Relaxed structures: F-43m CdS(110) on I-42d CuGaSe2(101)

3 cells of CdS(110) on 2 of CuGaSe2(101), with [001] along [010]; the film is strained by −0.5% and −4.6% in the plane and +3.2% along its normal. The learned potential PET-MAD placed the film on the substrate, for up to three pairs of terminations. DFT then relaxed up to 6 Å on each side of the interface, with the rest of the substrate held and the rest of the film rigid, and the same atoms of each slab alone.

The interface (33 Cd, 20 Cu, 20 Ga, 33 S and 40 Se atoms), relaxed in r2SCAN+rVV10:
146
Lattice="5.5943 0 0 0 12.3769 0 0 0 60.48" pbc="T T F"
Se 4.212 5.305 6.608
Se 1.415 11.493 6.608
Se 1.314 2.914 7.619
Se 4.111 9.103 7.619
Ga 2.404 0.838 7.796
Ga 5.201 7.027 7.796
Ga 2.785 4.657 8.393
Ga 5.582 10.845 8.393
Se 4.281 0.423 9.172
Se 1.484 6.612 9.172
Cu 0.112 2.336 9.612
Cu 2.91 8.524 9.612
Se 4.198 4.105 10.309
Se 1.401 10.294 10.309
Cu 5.562 5.978 10.925
Cu 2.765 12.167 10.925
Se 1.393 1.666 11.543
Se 4.191 7.855 11.543
Ga 2.797 3.527 12.185
Ga 0 9.715 12.185
Se 1.377 5.39 12.808
Se 4.174 11.579 12.808
Ga 0 1.065 13.432
Ga 2.797 7.253 13.432
Se 4.196 2.938 14.075
Se 1.399 9.126 14.075
Cu 0 4.791 14.68
Cu 2.797 10.98 14.68
Se 1.42 0.466 15.303
Se 4.217 6.654 15.303
Cu 2.797 2.329 15.927
Cu 0 8.518 15.927
Se 1.399 4.183 16.532
Se 4.196 10.371 16.532
Ga 2.797 6.055 17.175
Ga 0 12.244 17.175
Se 4.174 1.73 17.799
Se 1.377 7.919 17.799
Ga 0 3.593 18.422
Ga 2.797 9.782 18.422
Se 4.196 5.466 19.065
Se 1.399 11.655 19.065
Cu 2.797 1.131 19.67
Cu 0 7.32 19.67
Se 1.42 2.994 20.294
Se 4.217 9.183 20.294
Cu 2.797 4.858 20.917
Cu 0 11.046 20.917
Se 4.196 0.523 21.522
Se 1.399 6.711 21.522
Ga 0 2.396 22.165
Ga 2.797 8.584 22.165
Se 4.174 4.259 22.789
Se 1.377 10.447 22.789
Ga 0 6.122 23.413
Ga 2.797 12.31 23.413
Se 1.399 1.806 24.056
Se 4.196 7.995 24.056
Cu 2.797 3.66 24.66
Cu 0 9.848 24.66
Se 1.42 5.523 25.284
Se 4.217 11.711 25.284
Cu 0.009 1.2 25.924
Cu 2.839 7.34 25.933
Se 4.252 3.083 26.491
Se 1.368 9.186 26.476
Ga 2.74 11.075 27.061
Ga 0.025 4.952 27.216
Se 1.554 0.676 27.698
Se 4.062 6.724 27.901
Ga 5.492 8.626 28.319
Ga 2.988 2.53 28.469
Se 4.088 10.506 28.948
Cu 5.416 0.02 29.04
Se 1.534 4.396 29.099
Cu 2.619 6.386 29.948
Se 4.533 1.82 30.228
Se 0.939 8.134 30.357
Cu 2.498 9.812 30.564
Cu 0.849 2.976 30.902
S 3.223 6.344 32.144
Cd 4.602 8.476 32.256
Cd 3.774 0.521 32.464
S 3.056 10.548 32.54
S 2.222 2.539 32.563
Cd 4.197 4.08 32.557
Cd 1.697 6.45 34.19
S 5.481 0.299 34.421
S 0.168 8.46 34.494
Cd 1.415 10.633 34.462
S 0.016 4.539 34.572
Cd 1.23 2.368 34.863
Cd 4.251 0.221 36.627
S 2.742 6.534 36.554
Cd 4.3 8.519 36.569
S 2.793 10.571 36.612
S 2.897 2.365 36.696
Cd 4.211 4.537 36.668
S 0.017 0.3 38.752
Cd 1.466 2.362 38.753
S 0.017 4.426 38.752
Cd 1.466 6.488 38.753
S 0.017 8.551 38.752
Cd 1.466 10.614 38.753
Cd 4.263 0.299 40.892
S 2.814 2.363 40.891
Cd 4.263 4.425 40.892
S 2.814 6.489 40.891
Cd 4.263 8.551 40.892
S 2.814 10.614 40.891
S 0.017 0.3 43.03
Cd 1.466 2.362 43.031
S 0.017 4.426 43.03
Cd 1.466 6.488 43.031
S 0.017 8.551 43.03
Cd 1.466 10.614 43.031
Cd 4.263 0.299 45.17
S 2.814 2.363 45.169
Cd 4.263 4.425 45.17
S 2.814 6.489 45.169
Cd 4.263 8.551 45.17
S 2.814 10.614 45.169
S 0.017 0.3 47.308
Cd 1.466 2.362 47.309
S 0.017 4.426 47.308
Cd 1.466 6.488 47.309
S 0.017 8.551 47.308
Cd 1.466 10.614 47.309
Cd 4.219 0.308 49.395
Cd 4.219 4.434 49.395
Cd 4.219 8.559 49.395
S 2.771 2.372 49.478
S 2.771 6.498 49.478
S 2.771 10.623 49.478
S 0.015 0.319 51.507
S 0.015 4.444 51.507
S 0.015 8.57 51.507
Cd 1.46 2.381 51.689
Cd 1.46 6.507 51.689
Cd 1.46 10.632 51.689
Cd 3.831 0.322 53.229
Cd 3.831 4.448 53.229
Cd 3.831 8.573 53.229
S 2.676 2.384 53.88
S 2.676 6.51 53.88
S 2.676 10.635 53.88

The strained slab of F-43m CdS(110) alone (33 Cd and 33 S atoms), relaxed in r2SCAN+rVV10:
66
Lattice="5.5943 0 0 0 12.3769 0 0 0 35.84" pbc="T T F"
S 2.682 2.373 7.072
S 2.681 6.499 7.071
S 2.68 10.625 7.07
Cd 3.838 0.312 7.715
Cd 3.838 4.437 7.716
Cd 3.837 8.563 7.715
Cd 1.467 2.371 9.265
Cd 1.466 6.497 9.264
Cd 1.467 10.623 9.264
S 0.02 0.308 9.44
S 0.021 4.434 9.441
S 0.02 8.56 9.44
S 2.78 2.367 11.472
S 2.78 6.493 11.472
S 2.78 10.619 11.473
Cd 4.228 0.304 11.554
Cd 4.228 4.43 11.555
Cd 4.227 8.556 11.555
S 0.027 0.302 13.642
Cd 1.476 2.365 13.643
S 0.027 4.428 13.642
Cd 1.476 6.49 13.643
S 0.027 8.554 13.642
Cd 1.476 10.616 13.643
Cd 4.273 0.302 15.782
S 2.824 2.365 15.781
Cd 4.273 4.427 15.782
S 2.824 6.491 15.781
Cd 4.273 8.553 15.782
S 2.824 10.617 15.781
S 0.027 0.302 17.92
Cd 1.476 2.365 17.921
S 0.027 4.428 17.92
Cd 1.476 6.49 17.921
S 0.027 8.554 17.92
Cd 1.476 10.616 17.921
Cd 4.273 0.302 20.06
S 2.824 2.365 20.059
Cd 4.273 4.427 20.06
S 2.824 6.491 20.059
Cd 4.273 8.553 20.06
S 2.824 10.617 20.059
S 0.027 0.302 22.198
Cd 1.476 2.365 22.199
S 0.027 4.428 22.198
Cd 1.476 6.49 22.199
S 0.027 8.554 22.198
Cd 1.476 10.616 22.199
Cd 4.228 0.311 24.284
Cd 4.228 4.436 24.284
Cd 4.228 8.562 24.284
S 2.781 2.374 24.367
S 2.781 6.5 24.367
S 2.781 10.626 24.367
S 0.024 0.321 26.397
S 0.024 4.447 26.397
S 0.024 8.572 26.397
Cd 1.469 2.383 26.579
Cd 1.469 6.509 26.579
Cd 1.469 10.635 26.579
Cd 3.84 0.324 28.118
Cd 3.84 4.45 28.118
Cd 3.84 8.575 28.118
S 2.685 2.386 28.77
S 2.685 6.512 28.77
S 2.685 10.638 28.77

The interface (33 Cd, 20 Cu, 20 Ga, 33 S and 40 Se atoms), relaxed in r2SCAN+rVV10:
146
Lattice="5.5943 0 0 0 12.3769 0 0 0 60.48" pbc="T T F"
Se 3.815 1.667 6.736
Se 1.018 7.855 6.736
Cu 5.514 0.382 7.427
Cu 2.717 6.571 7.427
Cu 5.272 2.949 8.022
Cu 2.475 9.137 8.022
Se 4.3 5.226 8.319
Se 1.503 11.415 8.319
Ga 2.882 1.01 8.828
Ga 0.085 7.199 8.828
Se 1.42 2.841 9.573
Se 4.217 9.029 9.573
Ga 2.802 4.752 10.17
Ga 0.004 10.941 10.17
Se 4.192 0.419 10.808
Se 1.395 6.607 10.808
Cu 5.589 2.265 11.411
Cu 2.792 8.454 11.411
Se 4.217 4.126 12.035
Se 1.42 10.314 12.035
Cu 0 5.989 12.659
Cu 2.797 12.177 12.659
Se 1.399 1.654 13.263
Se 4.196 7.842 13.263
Ga 2.797 3.527 13.906
Ga 0 9.715 13.906
Se 1.377 5.39 14.53
Se 4.174 11.579 14.53
Ga 0 1.065 15.154
Ga 2.797 7.253 15.154
Se 4.196 2.938 15.797
Se 1.399 9.126 15.797
Cu 0 4.791 16.401
Cu 2.797 10.98 16.401
Se 1.42 0.466 17.025
Se 4.217 6.654 17.025
Cu 2.797 2.329 17.649
Cu 0 8.518 17.649
Se 1.399 4.183 18.253
Se 4.196 10.371 18.253
Ga 2.797 6.055 18.897
Ga 0 12.244 18.897
Se 4.174 1.73 19.52
Se 1.377 7.919 19.52
Ga 0 3.593 20.144
Ga 2.797 9.782 20.144
Se 4.196 5.466 20.787
Se 1.399 11.655 20.787
Cu 2.797 1.131 21.392
Cu 0 7.32 21.392
Se 1.42 2.994 22.015
Se 4.217 9.183 22.015
Cu 2.797 4.858 22.639
Cu 0 11.046 22.639
Se 4.196 0.523 23.244
Se 1.399 6.711 23.244
Ga 0 2.396 23.887
Ga 2.797 8.584 23.887
Se 4.174 4.259 24.511
Se 1.377 10.447 24.511
Ga 0 6.122 25.134
Ga 2.797 12.31 25.134
Se 1.423 1.808 25.788
Se 4.17 7.982 25.777
Cu 2.833 3.663 26.413
Cu 5.587 9.807 26.364
Se 1.448 5.527 26.985
Se 4.221 11.701 26.972
Cu 0.018 1.172 27.614
Cu 2.805 7.398 27.672
Se 4.297 3.045 28.222
Se 1.286 9.203 28.28
Ga 2.655 11.141 28.704
Ga 0.088 4.95 28.907
Se 1.388 0.644 29.545
Se 4.168 6.75 29.514
Ga 5.302 8.747 30.135
Ga 3.046 2.362 30.165
Se 1.783 4.394 30.612
Se 3.823 10.558 30.645
Cd 0.547 11.737 31.83
S 4.358 1.488 31.938
S 0.369 9.054 32.339
Cd 0.287 3.371 32.523
S 4.48 5.419 32.552
Cd 0.828 6.686 33.126
Cd 3.747 9.476 33.841
S 2.028 11.477 34.049
Cd 3.365 1.195 34.314
S 1.897 3.219 34.477
Cd 3.488 5.137 34.788
S 2.437 7.455 34.776
S 4.777 9.605 36.344
S 4.816 1.097 36.406
Cd 0.87 11.485 36.366
Cd 0.626 3.143 36.624
Cd 0.669 7.632 36.571
S 5.077 5.373 36.675
Cd 3.557 1.226 38.626
S 2.108 3.289 38.624
Cd 3.557 5.352 38.626
S 2.108 7.415 38.624
Cd 3.557 9.477 38.626
S 2.108 11.541 38.624
S 4.905 1.227 40.764
Cd 0.76 3.289 40.765
S 4.905 5.352 40.764
Cd 0.76 7.414 40.765
S 4.905 9.478 40.764
Cd 0.76 11.54 40.765
Cd 3.557 1.226 42.904
S 2.108 3.289 42.903
Cd 3.557 5.352 42.904
S 2.108 7.415 42.903
Cd 3.557 9.477 42.904
S 2.108 11.541 42.903
S 4.905 1.227 45.042
Cd 0.76 3.289 45.043
S 4.905 5.352 45.042
Cd 0.76 7.414 45.043
S 4.905 9.478 45.042
Cd 0.76 11.54 45.043
Cd 3.557 1.226 47.182
S 2.108 3.289 47.181
Cd 3.557 5.352 47.182
S 2.108 7.415 47.181
Cd 3.557 9.477 47.182
S 2.108 11.541 47.181
Cd 0.716 3.298 49.267
Cd 0.716 7.423 49.267
Cd 0.716 11.549 49.267
S 4.862 1.236 49.35
S 4.862 5.362 49.35
S 4.862 9.487 49.35
S 2.106 3.308 51.38
S 2.106 7.434 51.38
S 2.106 11.559 51.38
Cd 3.551 1.245 51.562
Cd 3.551 5.37 51.562
Cd 3.551 9.496 51.562
Cd 0.328 3.311 53.101
Cd 0.328 7.437 53.101
Cd 0.328 11.563 53.101
S 4.767 1.248 53.753
S 4.767 5.373 53.753
S 4.767 9.499 53.753
